Relaxed surfaces of HfNiF7 (P21)

Miller indices refer to the conventional cell with roughly a = 5.4 Å, b = 5.2 Å, c = 7.7 Å, beta = 100.6°. A slab's termination, or an adsorbate's site, needn't be the most stable one. Unless it was free, the lattice is the bulk crystal's, which may come from another functional.

A (001) slab (28 F, 4 Hf and 4 Ni atoms, net moment 12 μB), relaxed in r2SCAN+rVV10:
36
Lattice="5.2533 0 0 0 5.4762 0 0 0 29.6589" pbc="T T F"
F 1.886 2.069 7.217
F 3.61 4.909 7.615
F 0.45 3.927 8.936
Hf 1.512 2.216 9.049
F 5.071 1.119 9.122
Ni 4.076 4.949 9.306
F 3.165 3.252 9.556
F 2.475 0.555 9.66
F 1.129 2.514 11.076
F 4.36 4.908 11.204
F 2.543 0.746 12.492
F 2.999 3.373 12.729
F 5.07 1.263 12.813
Ni 1.445 2.266 12.894
F 0.517 3.956 13.101
Hf 4.057 5.011 13.299
F 1.566 2.105 14.71
F 2.532 5.263 14.694
F 4.193 3.371 14.949
F 5.158 0.213 14.965
Hf 1.43 0.465 16.36
F 3.143 1.52 16.558
Ni 4.071 3.211 16.765
F 2.444 4.213 16.846
F 0.373 2.103 16.93
F 5.17 4.731 17.167
F 1.733 0.568 18.455
F 3.755 2.962 18.583
F 5.102 4.921 19.999
F 0.538 2.224 20.103
Ni 1.45 0.527 20.353
F 2.444 4.357 20.537
Hf 4.138 3.26 20.61
F 3.077 1.549 20.723
F 0.983 0.567 22.044
F 4.513 3.407 22.441

A (001) slab (28 F, 4 Hf and 4 Ni atoms, net moment 12 μB), relaxed in r2SCAN+rVV10:
36
Lattice="5.2533 0 0 0 5.4762 0 0 0 30.2268" pbc="T T F"
F 1.436 2.018 7.405
F 2.552 0.401 9.145
F 5.074 0.706 9.093
Ni 1.361 1.949 9.151
F 0.112 3.443 9.2
F 2.782 3.323 9.291
Hf 4.024 4.728 10.015
F 1.32 1.919 11.097
F 0.531 5.034 11.214
F 3.148 0.251 11.547
F 3.941 3.324 11.563
Hf 1.367 0.628 12.774
F 0.195 2.186 13.34
F 2.877 1.836 13.422
Ni 3.941 3.397 13.448
F 2.277 4.39 13.424
F 4.936 5.009 13.478
F 1.352 0.655 14.951
F 3.979 3.355 15.275
F 2.309 4.477 16.749
Ni 1.314 0.613 16.779
F 0.25 2.173 16.805
F 4.904 5.096 16.803
F 2.821 1.823 16.887
Hf 3.994 3.382 17.453
F 1.315 0.686 18.663
F 0.521 3.758 18.68
F 3.158 4.451 19.013
F 3.947 2.091 19.13
Hf 1.398 4.757 20.211
F 0.156 0.686 20.936
F 2.739 0.567 21.026
Ni 3.988 2.061 21.076
F 2.448 3.303 21.134
F 5.178 3.609 21.082
F 4.063 1.992 22.821

A (001) slab (42 F, 6 Hf and 6 Ni atoms, net moment 18 μB), relaxed in r2SCAN+rVV10 with the first 20 atoms held:
54
Lattice="5.2533 0 0 0 5.4762 0 0 0 37.6973" pbc="T T F"
F 1.387 0.663 14.97
F 4.014 3.347 15.256
F 2.317 4.467 16.707
Ni 1.338 0.602 16.818
F 0.307 2.181 16.816
F 4.905 5.119 16.801
F 2.85 1.809 16.859
Hf 4.011 3.381 17.39
F 1.417 0.608 18.683
F 0.438 3.782 18.708
F 4.043 1.935 19.015
F 3.065 4.238 18.99
Hf 1.385 4.638 20.307
F 0.223 0.734 20.838
F 2.934 0.362 20.882
Ni 3.964 1.941 20.88
F 2.279 2.9 20.896
F 4.943 3.552 20.99
F 1.387 4.673 22.441
F 4.014 1.88 22.727
F 1.468 2.039 7.416
F 5.117 0.718 9.095
F 2.595 0.43 9.15
Ni 1.398 1.968 9.162
F 0.144 3.455 9.211
F 2.812 3.351 9.293
Hf 4.06 4.749 10.018
F 1.362 1.925 11.108
F 0.556 5.049 11.226
F 3.173 0.243 11.557
F 3.979 3.321 11.554
Hf 1.398 0.629 12.796
F 0.225 2.192 13.34
F 2.913 1.834 13.423
Ni 3.97 3.398 13.427
F 2.303 4.381 13.428
F 4.962 5.011 13.487
F 2.335 3.008 24.21
F 0.287 0.709 24.274
F 4.929 3.638 24.27
Ni 1.343 4.622 24.27
F 2.852 0.351 24.357
Hf 4.024 1.914 24.901
F 0.546 2.3 26.14
F 1.352 4.698 26.143
F 3.183 2.971 26.471
F 3.989 0.618 26.589
Hf 1.434 3.271 27.679
F 0.185 4.668 28.404
Ni 4.025 0.575 28.535
F 5.222 2.114 28.547
F 2.771 4.565 28.486
F 2.49 1.825 28.602
F 4.094 0.504 30.281
